Relaxed surfaces of TiTaN2 (P4/mmm)

Miller indices refer to the conventional cell with roughly a = 3.1 Å, c = 4.3 Å. A slab's termination, or an adsorbate's site, needn't be the most stable one. Unless it was free, the lattice is the bulk crystal's, which may come from another functional.

A (110) slab with O added as an adsorbate (N16OTa8Ti8), relaxed in RPBE with the first 16 atoms held:
33
Lattice="4.3484 4.3718 0 -4.3484 4.3718 0 0 0 21.4577" pbc="T T F"
N 0 2.186 6.105
N -2.174 4.372 6.08
N 2.174 4.372 6.08
N 0 6.558 6.105
Ti 0 0 6.347
Ta -2.174 2.186 6.326
Ta 2.174 2.186 6.326
Ti 0 4.372 6.347
N 0 0 8.386
N -2.174 2.186 8.386
Ti 0 2.186 8.386
N 2.174 2.186 8.386
Ta -2.174 4.372 8.386
N 0 4.372 8.386
Ta 2.174 4.372 8.386
Ti 0 6.558 8.386
Ti -4.296 4.387 10.547
Ti -0.051 4.388 10.547
N 0 2.203 10.573
N -2.174 4.346 10.612
N 2.174 4.329 10.564
Ta -2.173 6.501 10.595
N 0.001 6.575 10.572
Ta 2.175 6.542 10.729
Ti -0.069 2.197 12.63
Ta 2.174 4.484 12.625
Ti 0.07 6.569 12.629
N 2.175 2.187 12.721
N -0.001 0.031 12.801
N 0.001 4.403 12.801
N -2.173 2.273 12.958
Ta -2.174 4.415 13.296
O -2.173 4.515 15.034
